Relaxed structures from a DFT study of these cases:
- interstitial F in Al3Nb (I4/mmm)
- off-center F on Al's site in Al3Nb (I4/mmm)
- off-center F on Nb's site in Al3Nb (I4/mmm)

They can include metastable forms and reference structures, such as a clean host or a free molecule. Learned potentials proposed many of the starting structures, and made any amorphous part.

A periodic cell (Al191FNb64), relaxed in r2SCAN:
256
Lattice="0 0 -17.1583 0 -15.3384 8.5792 -15.3384 0 8.5792" pbc="T T T"
Al 0 -1.929 -15.006
Al -1.91 -0.032 -15.014
Al -0.001 -3.837 -12.87
Nb -1.921 -1.924 -12.863
Al -3.833 -0.003 -12.865
Al 0 -0.006 -12.863
Al -0.005 -9.604 -10.735
Al -1.916 -7.672 -10.729
Al -3.835 -5.753 -10.724
Al -0.001 -5.752 -10.725
Al -5.753 -3.834 -10.724
Al -1.918 -3.834 -10.723
Al -7.672 -1.914 -10.725
Al -3.834 -1.918 -10.722
Al -0.001 -1.917 -10.721
Al -5.752 0.001 -10.722
Al -1.917 0.001 -10.72
Nb -3.846 -11.502 -8.572
Nb -0.01 -11.417 -8.567
Al -1.931 -9.573 -8.585
Nb -3.838 -7.663 -8.579
Nb -0.002 -7.668 -8.582
Al -1.917 -5.752 -8.582
Al -5.753 -5.75 -8.581
Nb -7.669 -3.834 -8.581
Nb -3.835 -3.834 -8.58
Nb 0 -3.836 -8.582
Al -9.59 -1.917 -8.584
Al -5.753 -1.915 -8.579
Al -1.916 -1.914 -8.57
Nb -11.516 -0.004 -8.579
Nb -3.837 0 -8.58
Nb 0 0 -8.581
Al -1.958 -13.421 -8.463
Al -3.845 -13.421 -6.422
Al -0.008 -13.421 -6.431
Al -5.752 -11.502 -6.435
Al -1.91 -11.471 -6.435
Al -7.668 -9.585 -6.436
Al -3.841 -9.582 -6.433
Al 0 -9.574 -6.427
Al -9.585 -7.668 -6.437
Al -5.752 -7.666 -6.435
Al -1.922 -7.663 -6.431
Al -11.503 -5.752 -6.437
Al -0.001 -5.75 -6.436
Al -7.668 -5.749 -6.436
Al -3.835 -5.748 -6.434
Al -13.42 -3.839 -6.435
Al -9.587 -3.833 -6.436
Al -5.75 -3.831 -6.435
Al -1.915 -3.83 -6.435
Al -11.506 -1.919 -6.436
Al -7.67 -1.916 -6.436
Al -3.832 -1.912 -6.434
Al 0 -1.906 -6.428
Al -13.433 -0.014 -6.433
Al -9.59 -0.002 -6.436
Nb -9.581 -13.421 -4.29
Nb -5.749 -13.421 -4.288
Nb -1.915 -13.421 -4.293
Al -7.667 -11.504 -4.29
Al -3.833 -11.501 -4.286
Al 0 -11.498 -4.284
Nb -9.578 -9.581 -4.295
Nb -5.753 -9.585 -4.289
Nb -1.921 -9.58 -4.284
Al -11.5 -7.667 -4.294
Al -7.667 -7.666 -4.29
Al -3.837 -7.665 -4.287
Al -0.001 -7.666 -4.291
Nb -13.421 -5.752 -4.292
Nb -1.919 -5.75 -4.29
Nb -9.584 -5.75 -4.291
Nb -5.752 -5.749 -4.29
Al -11.503 -3.836 -4.289
Al -7.669 -3.833 -4.29
Al -3.833 -3.829 -4.288
Al -0.001 -3.832 -4.288
Nb -13.419 -1.922 -4.287
Nb -9.587 -1.918 -4.291
Nb -5.754 -1.916 -4.291
Nb -1.914 -1.918 -4.298
Al -11.506 -0.002 -4.284
Al -7.671 0.001 -4.29
Al -3.835 -0.002 -4.28
Al -13.397 -11.477 -2.193
Al -11.501 -9.579 -2.156
Al -13.424 -7.671 -2.152
Al -0.005 -1.9 -2.156
Al -9.597 -15.332 -2.149
Al -11.555 -13.421 -2.143
Al -7.673 -13.421 -2.145
Al -3.832 -13.421 -2.142
Al -0.001 -13.421 -2.142
Al -9.597 -11.51 -2.149
Al -5.752 -11.505 -2.143
Al -1.917 -11.505 -2.141
Al -7.672 -9.59 -2.146
Al -3.834 -9.586 -2.143
Al -0.001 -9.586 -2.142
Al -9.584 -7.667 -2.147
Al -5.753 -7.67 -2.145
Al -1.918 -7.669 -2.144
Al -11.504 -5.752 -2.147
Al -3.835 -5.751 -2.145
Al -0.001 -5.751 -2.146
Al -7.666 -5.749 -2.146
Al -13.422 -3.834 -2.146
Al -9.586 -3.835 -2.146
Al -5.746 -3.828 -2.146
Al -1.916 -3.832 -2.149
Al -11.505 -1.918 -2.144
Al -7.668 -1.916 -2.146
Al -3.816 -1.899 -2.148
Al -13.422 0 -2.142
Al -9.588 0 -2.144
F -14.842 -13.421 -1.028
Nb -7.675 -15.336 -0.001
Al -9.6 -13.421 -0.008
Al -5.754 -13.421 0.005
Al -1.915 -13.421 0.018
Nb -11.516 -11.5 0
Nb -7.675 -11.506 -0.001
Nb -3.837 -11.504 -0.001
Nb 0 -11.504 -0.002
Al -13.419 -9.573 -0.01
Al -9.59 -9.587 -0.005
Al -5.753 -9.589 0
Al -1.916 -9.589 0.01
Nb -11.501 -7.665 -0.002
Nb -7.669 -7.67 -0.002
Nb -3.835 -7.67 0
Nb 0 -7.668 -0.003
Al -13.422 -5.752 -0.003
Al -9.585 -5.752 -0.002
Al -5.753 -5.754 -0.001
Al -1.917 -5.752 -0.003
Nb -11.503 -3.835 -0.003
Nb -7.668 -3.836 -0.002
Nb -3.838 -3.84 0
Nb -0.002 -3.835 -0.003
Al -13.423 -1.915 0.008
Al -9.585 -1.919 -0.002
Al -5.751 -1.919 -0.004
Al -1.931 -1.93 -0.006
Nb -0.01 -0.087 0.012
Nb -11.5 -0.002 -0.005
Nb -7.67 0 -0.001
Nb -3.846 -0.002 0.007
Al -13.401 -13.421 0.138
Al -5.752 -15.336 2.146
Al -7.674 -13.421 2.144
Al -13.433 -11.49 2.146
Al -9.59 -11.502 2.143
Al -5.752 -11.506 2.146
Al -11.506 -9.585 2.143
Al -7.67 -9.588 2.143
Al -3.832 -9.592 2.145
Al -13.42 -7.664 2.144
Al -9.587 -7.67 2.143
Al -5.75 -7.673 2.144
Al -1.915 -7.674 2.144
Al -11.503 -5.751 2.142
Al -7.668 -5.755 2.143
Al -3.835 -5.756 2.145
Al -0.001 -5.753 2.144
Al -13.423 -3.833 2.142
Al -9.585 -3.836 2.142
Al -5.752 -3.838 2.144
Al -1.922 -3.841 2.148
Al -11.502 -1.918 2.138
Al -7.668 -1.919 2.143
Al -3.841 -1.922 2.147
Al -9.582 0 2.14
Al -5.752 -0.002 2.144
Al -1.91 -15.329 2.162
Al -11.494 -13.421 2.167
Al -3.832 -13.421 2.152
Al -1.91 -11.513 2.162
Al 0 -9.598 2.151
Nb -13.423 -13.421 4.292
Nb -9.589 -13.421 4.29
Nb -5.757 -13.421 4.292
Nb -1.952 -13.421 4.285
Al -11.506 -11.502 4.295
Al -7.671 -11.504 4.289
Al -3.835 -11.502 4.299
Nb -13.419 -9.581 4.292
Nb -9.587 -9.586 4.288
Nb -5.754 -9.588 4.288
Nb -1.914 -9.586 4.281
Al -11.503 -7.668 4.29
Al -7.669 -7.671 4.289
Al -3.833 -7.675 4.291
Al -0.001 -7.672 4.291
Nb -13.421 -5.752 4.287
Nb -9.584 -5.754 4.288
Nb -5.752 -5.755 4.289
Nb -1.919 -5.753 4.289
Al -11.5 -3.837 4.285
Al -7.667 -3.838 4.289
Al -3.837 -3.838 4.292
Nb -13.415 -1.928 4.272
Nb -9.578 -1.923 4.285
Nb -5.753 -1.919 4.29
Al -11.489 -0.011 4.27
Al -7.667 0 4.289
Al -5.75 -15.335 6.435
Al -1.882 -15.29 6.437
Al -11.507 -13.421 6.436
Al -7.67 -13.421 6.435
Al -3.81 -13.421 6.446
Al -1.882 -11.552 6.437
Al -13.422 -11.504 6.437
Al -9.588 -11.504 6.435
Al -5.75 -11.507 6.435
Al -11.505 -9.586 6.435
Al -7.668 -9.588 6.433
Al -3.816 -9.605 6.431
Al -13.422 -7.669 6.433
Al -9.586 -7.669 6.433
Al -5.746 -7.676 6.433
Al -11.504 -5.751 6.432
Al -7.666 -5.755 6.433
Al -13.424 -3.833 6.427
Al -9.584 -3.837 6.432
Al -11.501 -1.925 6.423
Al -13.397 -0.026 6.386
Al -13.422 -13.421 8.593
Al -9.587 -13.421 8.581
Al -5.754 -13.421 8.574
Nb -11.5 -11.502 8.574
Nb -7.67 -11.503 8.578
Al -13.423 -9.589 8.587
Al -9.585 -9.585 8.577
Al -5.751 -9.585 8.575
Nb -11.503 -7.668 8.576
Nb -7.668 -7.668 8.577
Al -13.422 -5.752 8.576
Al -9.585 -5.752 8.577
Nb -11.501 -3.839 8.577
Al -13.419 -1.93 8.569
Al -13.424 -15.333 10.732
Al -11.503 -13.421 10.723
Al -7.668 -13.421 10.725
Al -13.424 -11.51 10.732
Al -9.582 -11.504 10.719
Al -11.502 -9.586 10.717
Al -13.423 -7.671 10.721
Al -15.335 -13.421 10.758
Nb -13.363 -13.421 12.842
Al -11.489 -11.493 12.849
Nb -13.415 -9.575 12.851
Al -15.329 -15.292 12.971
Al -15.329 -11.55 12.971

A periodic cell (Al192FNb63), relaxed in r2SCAN:
256
Lattice="0 0 -17.1583 0 -15.3384 8.5792 -15.3384 0 8.5792" pbc="T T T"
Al 0 -1.936 -15.009
Al -1.936 0 -15.009
Nb -1.917 -5.751 -12.868
Al 0 -3.835 -12.881
Nb -5.751 -1.917 -12.868
Nb -1.911 -1.911 -12.879
Al -3.835 0 -12.881
Al 0.001 0.001 -12.932
Al -1.917 -7.672 -10.725
Al -3.834 -5.751 -10.725
Al 0 -5.754 -10.726
Al -5.751 -3.834 -10.725
Al -1.915 -3.836 -10.725
Al -7.672 -1.917 -10.725
Al -3.836 -1.915 -10.725
Al 0.001 -1.914 -10.728
Al -5.754 0 -10.726
Al -1.914 0.001 -10.728
Al -1.872 -13.459 -8.559
Nb -3.836 -11.502 -8.577
Nb -0.001 -11.507 -8.577
Al -1.924 -9.584 -8.576
Nb -3.836 -7.668 -8.579
Nb 0 -7.679 -8.58
Al -5.751 -5.751 -8.58
Al -1.917 -5.756 -8.584
Nb -11.502 -3.836 -8.577
Nb -7.668 -3.836 -8.579
Nb -3.831 -3.831 -8.577
Nb 0 -3.833 -8.578
Al -13.459 -1.872 -8.559
Al -9.584 -1.924 -8.576
Al -5.756 -1.917 -8.584
Al -1.917 -1.917 -8.587
Nb -11.507 -0.001 -8.577
Nb -7.679 0 -8.58
Nb -3.833 0 -8.578
Nb 0 0 -8.58
Al -3.837 -13.409 -6.441
Al 0 -13.392 -6.429
Al -5.756 -11.501 -6.432
Al -1.927 -11.495 -6.439
Al -7.67 -9.586 -6.433
Al -3.839 -9.583 -6.432
Al 0 -9.588 -6.428
Al -9.586 -7.67 -6.433
Al -5.755 -7.67 -6.434
Al -1.921 -7.673 -6.434
Al -11.501 -5.756 -6.432
Al -7.67 -5.755 -6.434
Al -3.838 -5.756 -6.436
Al 0 -5.764 -6.439
Al -13.409 -3.837 -6.441
Al -9.583 -3.839 -6.432
Al -5.756 -3.838 -6.436
Al -1.919 -3.843 -6.439
Al -11.495 -1.927 -6.439
Al -7.673 -1.921 -6.434
Al -3.843 -1.919 -6.439
Al 0.001 -1.919 -6.442
Al -13.392 0 -6.429
Al -9.588 0 -6.428
Al -5.764 0 -6.439
Al -1.919 0.001 -6.442
Nb -5.751 -13.421 -4.288
Nb -1.91 -13.426 -4.301
Al -11.504 -11.504 -4.28
Al -7.668 -11.503 -4.288
Al -3.833 -11.505 -4.29
Al 0 -11.5 -4.297
Nb -9.587 -9.587 -4.288
Nb -5.752 -9.588 -4.288
Nb -1.919 -9.586 -4.286
Al -11.503 -7.668 -4.288
Al -7.671 -7.671 -4.289
Al -3.839 -7.673 -4.29
Al 0 -7.673 -4.29
Nb -13.421 -5.751 -4.288
Nb -9.588 -5.752 -4.288
Nb -5.754 -5.754 -4.29
Nb -1.923 -5.76 -4.296
Al -0.002 -3.862 -4.325
Al -11.505 -3.833 -4.29
Al -7.673 -3.839 -4.29
Al -3.84 -3.84 -4.295
Nb -13.426 -1.91 -4.301
Nb -9.586 -1.919 -4.286
Nb -5.76 -1.923 -4.296
Nb -1.911 -1.911 -4.261
Al -11.5 0 -4.297
Al -7.673 0 -4.29
Al -3.862 -0.002 -4.325
Al -9.597 -15.337 -2.154
Al -15.337 -9.597 -2.154
Al 0.001 -5.745 -2.159
Al -0.014 -2.075 -2.208
Al -5.745 0.001 -2.159
Al -2.075 -0.014 -2.208
Al -11.508 -13.407 -2.123
Al -7.672 -13.421 -2.145
Al -3.836 -13.422 -2.145
Al 0.001 -13.423 -2.148
Al -13.407 -11.508 -2.123
Al -9.583 -11.502 -2.143
Al -5.752 -11.504 -2.144
Al -1.915 -11.501 -2.144
Al -11.502 -9.583 -2.143
Al -7.669 -9.587 -2.144
Al -3.834 -9.586 -2.144
Al 0 -9.583 -2.145
Al -13.421 -7.672 -2.145
Al -9.587 -7.669 -2.144
Al -5.756 -7.673 -2.143
Al -1.918 -7.667 -2.145
Al -11.504 -5.752 -2.144
Al -7.673 -5.756 -2.143
Al -3.846 -5.765 -2.146
Al -1.956 -3.865 -2.14
Al -13.422 -3.836 -2.145
Al -9.586 -3.834 -2.144
Al -5.765 -3.846 -2.146
Al -3.865 -1.956 -2.14
Al -11.501 -1.915 -2.144
Al -7.667 -1.918 -2.145
Al -13.423 0.001 -2.148
Al -9.583 0 -2.145
Al -9.585 -13.414 0
Al -5.755 -13.421 -0.003
Al -1.917 -13.421 -0.005
Nb -11.496 -11.496 0.008
Nb -7.667 -11.503 0.001
Nb -3.831 -11.507 0.004
Nb -0.001 -11.504 0.001
Al -13.414 -9.585 0
Al -9.584 -9.584 0.002
Al -5.75 -9.587 0.001
Al -1.917 -9.582 -0.001
Nb -11.503 -7.667 0.001
Nb -7.668 -7.668 0.001
Nb -3.834 -7.669 0
Nb 0 -7.657 -0.001
Al -13.421 -5.755 -0.003
Al -9.587 -5.75 0.001
Al -5.75 -5.75 0.002
Al -1.921 -5.75 0.005
Nb -11.507 -3.831 0.004
Nb -7.669 -3.834 0
Nb -3.828 -3.828 -0.001
Nb 0.001 -3.815 -0.011
Al -13.421 -1.917 -0.005
Al -9.582 -1.917 -0.001
Al -5.75 -1.921 0.005
Al -1.845 -1.845 -0.02
Nb -11.504 -0.001 0.001
Nb -7.657 0 -0.001
Nb -3.815 0.001 -0.011
Al -13.442 -13.442 0.082
Al -11.487 -13.407 2.148
Al -7.673 -13.417 2.145
Al -3.843 -13.42 2.142
Al 0.001 -13.419 2.141
Al -13.407 -11.487 2.148
Al -9.58 -11.497 2.148
Al -5.754 -11.501 2.145
Al -1.918 -11.498 2.144
Al -11.497 -9.58 2.148
Al -7.667 -9.583 2.146
Al -3.836 -9.584 2.145
Al 0.001 -9.579 2.143
Al -13.417 -7.673 2.145
Al -9.583 -7.667 2.146
Al -5.752 -7.667 2.145
Al -1.919 -7.666 2.146
Al -11.501 -5.754 2.145
Al -7.667 -5.752 2.145
Al -3.835 -5.752 2.145
Al 0 -5.746 2.149
Al -13.42 -3.843 2.142
Al -9.584 -3.836 2.145
Al -5.752 -3.835 2.145
Al -1.925 -3.832 2.133
Al -11.498 -1.918 2.144
Al -7.666 -1.919 2.146
Al -3.832 -1.925 2.133
Al -13.419 0.001 2.141
Al -9.579 0.001 2.143
Al -5.746 0 2.149
Nb -13.425 -13.425 4.28
Nb -9.585 -13.419 4.295
Nb -5.759 -13.416 4.285
Nb -1.913 -13.434 4.321
Al -11.503 -11.503 4.294
Al -7.671 -11.499 4.29
Al -3.837 -11.502 4.291
Al 0 -11.489 4.267
Nb -13.419 -9.585 4.295
Nb -9.585 -9.585 4.292
Nb -5.752 -9.585 4.289
Nb -1.921 -9.583 4.286
Al -11.499 -7.671 4.29
Al -7.667 -7.667 4.289
Al -3.836 -7.666 4.289
Al 0 -7.668 4.29
Nb -13.416 -5.759 4.285
Nb -9.585 -5.752 4.289
Nb -5.749 -5.749 4.289
Al -11.502 -3.837 4.291
Al -7.666 -3.836 4.289
Al -3.831 -3.831 4.285
Nb -13.434 -1.913 4.321
Nb -9.583 -1.921 4.286
Al -11.489 0 4.267
Al -7.668 0 4.29
Al -11.501 -13.422 6.436
Al -7.667 -13.42 6.435
Al -3.855 -13.388 6.445
Al -0.012 -13.326 6.406
Al -13.422 -11.501 6.436
Al -9.585 -11.503 6.437
Al -5.762 -11.495 6.435
Al -1.942 -11.491 6.45
Al -11.503 -9.585 6.437
Al -7.671 -9.583 6.436
Al -3.841 -9.579 6.434
Al -13.42 -7.667 6.435
Al -9.583 -7.671 6.436
Al -5.753 -7.667 6.435
Al -11.495 -5.762 6.435
Al -7.667 -5.753 6.435
Al -13.388 -3.855 6.445
Al -9.579 -3.841 6.434
Al -11.491 -1.942 6.45
Al -13.326 -0.012 6.406
Al -13.42 -13.42 8.577
Al -9.583 -13.421 8.58
Al -5.751 -13.416 8.582
Nb -11.506 -11.506 8.583
Nb -7.67 -11.504 8.58
Al -13.421 -9.583 8.58
Al -9.587 -9.587 8.582
Al -5.753 -9.586 8.581
Nb -11.504 -7.67 8.58
Nb -7.669 -7.669 8.58
Al -13.416 -5.751 8.582
Al -9.586 -5.753 8.581
Al -11.499 -13.419 10.725
Al -7.667 -13.419 10.726
Al -13.419 -11.499 10.725
Al -9.586 -11.503 10.726
Al -11.503 -9.586 10.726
Al -13.419 -7.667 10.726
Al -15.337 -15.337 12.823
Nb -13.424 -13.424 12.887
Nb -9.584 -13.419 12.867
Nb -13.419 -9.584 12.867
F -15.065 -15.065 15.807
